Relaxed point defects in Al4SiN4C (R3m)

Each is one defect in a periodic cell, named by the atoms that it adds and removes. Nearby atoms may have rearranged, and its site needn't be the most stable one. Unless it was free, the lattice is the bulk crystal's, which may come from another functional.

Be in place of one Al atom (Al47BeC12N48Si12, charge +1), loosely relaxed in r2SCAN:
120
Lattice="-9.2887 -5.3629 0 0 -10.7257 0 -1.5481 0.8938 12.5331" pbc="T T T"
Al -6.194 -10.725 -0.001
Al -4.644 -8.045 -0.001
Al -3.098 -5.363 -0.001
N -7.742 -13.401 1.875
N -9.287 -10.708 1.878
N -6.197 -10.708 1.879
N -3.082 -10.731 1.877
N -1.537 -8.055 1.877
N -7.742 -7.961 1.895
N -4.641 -8.047 1.876
N -9.218 -5.404 1.892
N -6.266 -5.404 1.895
N -3.114 -5.368 1.879
N -4.66 -2.692 1.878
N -1.554 -2.684 1.875
Be -7.743 -6.256 2.053
Al -9.267 -14.327 2.486
Al -7.742 -11.614 2.495
Al -4.645 -11.619 2.49
Al -9.279 -8.905 2.488
Al -6.205 -8.905 2.488
Al -3.093 -8.94 2.495
Al -4.68 -6.263 2.489
Al -1.549 -6.256 2.49
Al -6.216 -3.601 2.489
Al -3.102 -3.577 2.495
Al -1.515 -0.899 2.486
C -9.288 -14.292 4.52
C -7.741 -11.617 4.526
C -4.644 -11.621 4.523
C -9.295 -8.941 4.523
C -6.184 -8.942 4.522
C -3.095 -8.94 4.526
C -4.638 -6.263 4.523
C -1.547 -6.257 4.523
C -6.194 -3.569 4.524
C -3.099 -3.577 4.527
C -1.555 -0.898 4.521
C -7.74 -6.257 4.796
Si -7.739 -13.399 5.066
Si -9.29 -10.732 5.062
Si -6.188 -10.733 5.063
Si -3.102 -10.725 5.061
Si -7.739 -8.128 5.07
Si -4.637 -8.048 5.068
Si -1.552 -8.039 5.061
Si -3.089 -5.363 5.063
Si -9.36 -5.322 5.066
Si -6.12 -5.322 5.073
Si -4.64 -2.677 5.062
Si -1.554 -2.687 5.065
N -7.739 -13.405 6.889
N -9.288 -10.723 6.889
N -6.19 -10.725 6.889
N -3.093 -10.728 6.887
N -7.738 -8.036 6.895
N -4.641 -8.046 6.892
N -1.545 -8.046 6.887
N -9.278 -5.368 6.891
N -6.198 -5.368 6.898
N -3.096 -5.365 6.889
N -4.646 -2.683 6.889
N -1.549 -2.684 6.889
Al -9.285 -14.289 7.504
Al -7.739 -11.616 7.503
Al -4.643 -11.62 7.503
Al -9.3 -8.942 7.506
Al -6.179 -8.944 7.507
Al -3.091 -8.941 7.502
Al -7.738 -6.257 7.537
Al -4.633 -6.265 7.508
Al -1.546 -6.257 7.503
Al -6.194 -3.563 7.507
Al -3.098 -3.578 7.503
Al -1.556 -0.904 7.504
N -9.286 -14.304 9.378
N -7.738 -11.622 9.381
N -4.641 -11.62 9.381
N -9.284 -8.939 9.381
N -6.193 -8.938 9.382
N -3.094 -8.939 9.38
N -7.737 -6.259 9.397
N -4.644 -6.256 9.383
N -1.546 -6.259 9.381
N -6.189 -3.579 9.381
N -3.092 -3.576 9.381
N -1.544 -0.894 9.378
Al -7.738 -13.409 10.011
Al -9.286 -10.729 10.012
Al -6.19 -10.729 10.013
Al -3.094 -10.725 10.011
Al -7.739 -8.048 10.02
Al -4.641 -8.046 10.012
Al -1.548 -8.046 10.011
Al -9.29 -5.362 10.01
Al -6.188 -5.362 10.02
Al -3.092 -5.363 10.013
Al -4.64 -2.682 10.012
Al -1.545 -2.682 10.011
N -7.742 -13.41 11.9
N -9.289 -10.725 11.898
N -6.193 -10.726 11.901
N -3.094 -10.726 11.899
N -7.743 -8.043 11.905
N -4.645 -8.044 11.898
N -1.548 -8.047 11.899
N -9.29 -5.362 11.89
N -6.195 -5.362 11.905
N -3.097 -5.363 11.901
N -4.645 -2.682 11.898
N -1.546 -2.679 11.9
Al -9.289 -12.511 12.529
Al -4.643 -9.833 12.53
Al -3.095 -7.151 12.53
Al -9.29 -7.144 12.529
Al -10.834 -4.471 12.527
Al -7.747 -4.471 12.529
Al -1.548 -4.467 12.53
Al -6.194 -1.789 12.53
Al -3.099 -1.788 12.529

Be in place of one Al atom (Al47BeC12N48Si12, atomic moments summing to 0.5 μB), loosely relaxed in r2SCAN:
120
Lattice="-9.2887 -5.3629 0 0 -10.7257 0 -1.5481 0.8938 12.5331" pbc="T T T"
Al -6.193 -10.722 0.001
Al -3.092 -10.728 0.002
Al -7.742 -8.037 -0.001
Al -1.544 -8.047 0.002
Al -6.2 -5.366 -0.001
Al -3.101 -5.365 0
Al 0 -5.358 0.001
Al -4.648 -2.684 0.001
N -7.742 -13.4 1.874
N -9.288 -10.706 1.88
N -6.196 -10.706 1.88
N -3.08 -10.733 1.881
N -1.534 -8.055 1.881
N -7.741 -7.964 1.881
N -4.64 -8.047 1.874
N -9.22 -5.403 1.881
N -6.262 -5.403 1.881
N -3.115 -5.37 1.88
N -4.661 -2.692 1.88
N -1.556 -2.684 1.874
Be -7.741 -6.257 2.107
Al -9.263 -14.336 2.494
Al -7.741 -11.613 2.5
Al -4.646 -11.619 2.5
Al -9.272 -8.898 2.494
Al -6.21 -8.898 2.496
Al -3.092 -8.94 2.5
Al -4.688 -6.262 2.496
Al -1.549 -6.256 2.5
Al -6.219 -3.61 2.494
Al -3.102 -3.578 2.5
Al -1.505 -0.898 2.494
C -9.286 -14.298 4.527
C -7.741 -11.616 4.529
C -4.644 -11.619 4.529
C -9.292 -8.938 4.527
C -6.188 -8.939 4.529
C -3.092 -8.941 4.529
C -4.643 -6.26 4.528
C -1.548 -6.257 4.529
C -6.193 -3.572 4.527
C -3.1 -3.578 4.529
C -1.548 -0.897 4.527
C -7.739 -6.258 4.712
Si -7.74 -13.401 5.062
Si -9.291 -10.727 5.061
Si -6.191 -10.727 5.061
Si -3.099 -10.727 5.06
Si -7.741 -8.091 5.071
Si -4.639 -8.047 5.063
Si -1.549 -8.042 5.06
Si -3.095 -5.364 5.061
Si -9.327 -5.34 5.071
Si -6.153 -5.339 5.071
Si -4.645 -2.678 5.061
Si -1.554 -2.685 5.062
N -7.74 -13.407 6.893
N -9.29 -10.725 6.894
N -6.19 -10.724 6.894
N -3.096 -10.728 6.892
N -7.74 -8.046 6.9
N -4.644 -8.045 6.894
N -1.546 -8.044 6.892
N -9.288 -5.363 6.899
N -6.19 -5.363 6.9
N -3.097 -5.366 6.894
N -4.646 -2.681 6.894
N -1.548 -2.683 6.893
Al -9.287 -14.296 7.5
Al -7.74 -11.618 7.497
Al -4.644 -11.62 7.5
Al -9.292 -8.94 7.503
Al -6.187 -8.94 7.505
Al -3.093 -8.94 7.496
Al -7.739 -6.258 7.51
Al -4.64 -6.26 7.505
Al -1.548 -6.257 7.5
Al -6.193 -3.571 7.503
Al -3.097 -3.577 7.497
Al -1.551 -0.898 7.5
N -9.286 -14.3 9.378
N -7.738 -11.62 9.38
N -4.642 -11.621 9.383
N -9.287 -8.94 9.382
N -6.189 -8.941 9.385
N -3.093 -8.94 9.378
N -7.736 -6.259 9.386
N -4.64 -6.259 9.385
N -1.546 -6.258 9.383
N -6.19 -3.576 9.382
N -3.094 -3.577 9.38
N -1.547 -0.896 9.378
Al -7.739 -13.408 10.009
Al -9.286 -10.727 10.01
Al -6.191 -10.728 10.013
Al -3.093 -10.727 10.009
Al -7.739 -8.047 10.011
Al -4.64 -8.047 10.011
Al -1.546 -8.046 10.009
Al -9.288 -5.363 10
Al -6.189 -5.363 10.011
Al -3.093 -5.363 10.013
Al -4.642 -2.683 10.01
Al -1.547 -2.682 10.009
N -7.742 -13.408 11.896
N -9.289 -10.723 11.898
N -6.192 -10.726 11.903
N -3.093 -10.726 11.896
N -7.741 -8.042 11.898
N -4.64 -8.047 11.898
N -1.546 -8.047 11.897
N -9.287 -5.364 11.88
N -6.195 -5.364 11.898
N -3.096 -5.364 11.903
N -4.646 -2.683 11.898
N -1.548 -2.68 11.896
Al -9.289 -12.512 12.531
Al -6.19 -7.152 12.53
Al -10.829 -4.474 12.532
Al -3.098 -1.788 12.531

Be in place of one Al atom (Al99BeC25N100Si25, charge -1), relaxed in r2SCAN:
250
Lattice="-7.7406 -4.4691 12.5331 0 8.9381 12.5331 -7.7406 4.4691 -12.5331" pbc="T T T"
N -7.741 4.469 -10.654
Al -9.289 3.575 -10.023
Al -6.192 3.575 -10.023
Al -7.74 6.257 -10.023
C -9.288 3.575 -7.995
C -6.191 3.575 -7.995
C -7.74 6.257 -7.995
Si -7.74 4.469 -7.462
N -7.74 4.469 -5.633
Al -9.288 3.575 -5.028
Al -6.191 3.575 -5.028
Al -7.74 6.257 -5.028
N -9.288 3.575 -3.15
N -6.191 3.575 -3.15
N -7.74 6.257 -3.15
Al -12.382 1.789 -2.521
Al -9.285 1.791 -2.514
Al -6.195 1.791 -2.515
Al -3.098 1.789 -2.521
Al -10.831 4.47 -2.514
Al -7.74 4.469 -2.521
Al -4.649 4.47 -2.514
Al -9.286 7.146 -2.515
Al -6.193 7.146 -2.514
Al -7.74 9.829 -2.521
N -12.384 1.788 -0.633
N -9.285 1.792 -0.629
N -6.196 1.792 -0.629
N -3.096 1.788 -0.633
N -10.83 4.47 -0.629
N -7.74 4.469 -0.65
N -4.65 4.47 -0.629
N -9.286 7.144 -0.629
N -6.195 7.144 -0.629
N -7.74 9.831 -0.633
Al -12.383 0.001 0
Al -9.286 0.009 0.006
Al -6.195 0.009 0.006
Al -3.098 0.001 0
Al 0 0 -0.002
Al -10.832 2.684 0.004
Al -7.74 2.705 0.038
Al -4.649 2.684 0.005
Al -1.55 2.682 0
Al -12.376 5.361 0.006
Al -9.267 5.351 0.038
Al -6.214 5.35 0.038
Al -3.105 5.361 0.006
Al -10.83 8.037 0.006
Al -7.74 8.039 0.005
Al -4.65 8.037 0.006
Al -6.192 10.724 0
N -12.387 0 1.88
N -9.288 0.013 1.885
N -6.193 0.012 1.885
N -3.094 0 1.88
N -13.934 2.679 1.88
N -10.841 2.679 1.881
N -7.74 2.734 1.898
N -4.64 2.679 1.881
N -1.547 2.679 1.88
N -9.243 5.337 1.898
N -6.24 5.335 1.899
N -12.373 5.357 1.885
N -3.108 5.357 1.885
N -10.826 8.037 1.885
N -7.741 8.049 1.881
N -4.655 8.037 1.885
N -9.288 10.727 1.88
N -6.194 10.727 1.88
Al -10.833 -0.886 2.509
Al -7.74 -0.883 2.507
Al -4.647 -0.886 2.509
Al -12.381 1.79 2.51
Al -9.263 1.828 2.506
Al -6.218 1.828 2.506
Al -3.1 1.79 2.51
Al -13.924 4.468 2.509
Al -10.788 4.471 2.506
Be -7.737 4.47 2.485
Al -4.692 4.47 2.506
Al -1.556 4.468 2.509
Al -12.375 7.145 2.507
Al -9.266 7.108 2.506
Al -6.215 7.108 2.506
Al -3.106 7.145 2.507
Al -10.832 9.825 2.509
Al -7.74 9.827 2.51
Al -4.649 9.825 2.509
C -10.835 -0.893 4.537
C -7.74 -0.893 4.536
C -4.644 -0.893 4.538
C -12.382 1.788 4.538
C -9.287 1.789 4.537
C -6.192 1.789 4.537
C -3.097 1.789 4.538
C -13.93 4.469 4.538
C -10.835 4.468 4.537
C -7.74 4.469 4.5
C -4.644 4.469 4.537
C -1.548 4.469 4.538
C -9.286 7.149 4.537
C -6.193 7.149 4.537
C -12.384 7.15 4.536
C -3.096 7.15 4.536
C -10.835 9.83 4.538
C -7.74 9.83 4.538
C -4.644 9.83 4.537
Si -7.74 2.708 5.045
Si -9.266 5.35 5.045
Si -6.214 5.349 5.045
Si -12.384 0.002 5.069
Si -9.287 0.007 5.068
Si -6.193 0.007 5.068
Si -3.096 0.002 5.069
Si -13.931 2.681 5.069
Si -10.831 2.684 5.068
Si -4.649 2.684 5.068
Si -1.549 2.681 5.069
Si -12.378 5.361 5.068
Si -3.102 5.361 5.068
Si -10.831 8.039 5.068
Si -7.74 8.038 5.068
Si -4.649 8.039 5.068
Si -9.287 10.724 5.069
Si -6.193 10.724 5.069
N -12.385 0 6.9
N -9.289 -0.001 6.901
N -6.191 -0.001 6.901
N -3.095 0 6.9
N -13.932 2.68 6.9
N -10.838 2.68 6.902
N -7.74 2.68 6.896
N -4.642 2.68 6.902
N -1.548 2.68 6.9
N -12.385 5.362 6.901
N -9.289 5.363 6.896
N -6.191 5.363 6.896
N -3.095 5.362 6.901
N -10.836 8.045 6.901
N -7.74 8.046 6.902
N -4.644 8.045 6.901
N -9.288 10.726 6.9
N -6.193 10.726 6.9
Al -10.837 -0.892 7.505
Al -7.74 -0.891 7.502
Al -4.643 -0.892 7.505
Al -12.383 1.788 7.505
Al -9.284 1.791 7.496
Al -6.196 1.791 7.496
Al -3.097 1.788 7.505
Al -13.931 4.467 7.505
Al -10.831 4.47 7.496
Al -7.74 4.469 7.485
Al -4.649 4.47 7.496
Al -1.549 4.467 7.505
Al -12.382 7.149 7.502
Al -9.287 7.145 7.496
Al -6.193 7.145 7.496
Al -3.098 7.149 7.502
Al -10.834 9.831 7.505
Al -7.74 9.83 7.505
Al -4.646 9.831 7.505
N -10.838 -0.892 9.388
N -7.74 -0.892 9.386
N -4.641 -0.892 9.388
N -12.385 1.787 9.387
N -9.288 1.788 9.383
N -6.191 1.788 9.383
N -3.094 1.787 9.387
N -13.932 4.466 9.388
N -10.836 4.469 9.383
N -7.74 4.469 9.378
N -4.643 4.469 9.383
N -1.547 4.466 9.388
N -12.383 7.15 9.386
N -3.096 7.15 9.386
N -9.287 7.151 9.383
N -6.192 7.151 9.383
N -10.833 9.833 9.388
N -7.74 9.833 9.387
N -4.646 9.833 9.388
Al -7.74 -2.68 10.01
Al -9.29 0.003 10.011
Al -6.19 0.002 10.011
Al -10.837 2.681 10.01
Al -7.74 2.684 10.006
Al -4.643 2.681 10.01
Al -12.383 5.36 10.011
Al -9.286 5.362 10.006
Al -6.193 5.362 10.006
Al -3.096 5.36 10.011
Al -13.931 8.044 10.01
Al -10.833 8.044 10.011
Al -7.74 8.045 10.01
Al -4.646 8.044 10.011
Al -1.548 8.044 10.01
N -7.74 -2.681 11.9
N -9.291 0.001 11.902
N -6.19 0.001 11.902
N -10.838 2.681 11.901
N -7.74 2.681 11.899
N -4.643 2.681 11.901
N -12.384 5.36 11.902
N -9.288 5.363 11.899
N -6.192 5.363 11.899
N -3.096 5.36 11.902
N -13.932 8.044 11.9
N -10.834 8.045 11.902
N -7.74 8.045 11.901
N -4.646 8.045 11.902
N -1.548 8.044 11.9
Al -6.191 -1.787 12.533
Al -7.74 0.894 12.534
Al -9.29 3.574 12.534
Al -6.191 3.574 12.533
Al -10.836 6.256 12.534
Al -7.74 6.258 12.534
Al -4.644 6.256 12.534
Al -1.548 6.255 12.533
N -7.741 0.89 14.415
N -9.291 3.573 14.415
N -6.19 3.574 14.415
N -10.84 6.258 14.415
N -7.741 6.259 14.415
N -4.641 6.258 14.415
Al -7.74 2.679 15.041
Al -9.29 5.364 15.041
Al -6.19 5.364 15.041
C -7.74 2.681 17.069
C -9.288 5.363 17.069
C -6.191 5.363 17.069
Si -7.74 0.891 17.603
Si -9.29 3.574 17.603
Si -6.19 3.574 17.603
Si -10.838 6.258 17.603
Si -7.74 6.258 17.603
Si -4.642 6.258 17.603
N -7.74 0.891 19.434
N -9.289 3.575 19.434
N -6.192 3.575 19.434
N -10.839 6.258 19.434
N -7.74 6.257 19.434
N -4.642 6.258 19.434
Al -7.74 2.679 20.035
Al -9.29 5.364 20.035
Al -6.19 5.364 20.035
N -7.74 2.68 21.918
N -9.289 5.364 21.918
N -6.19 5.364 21.918
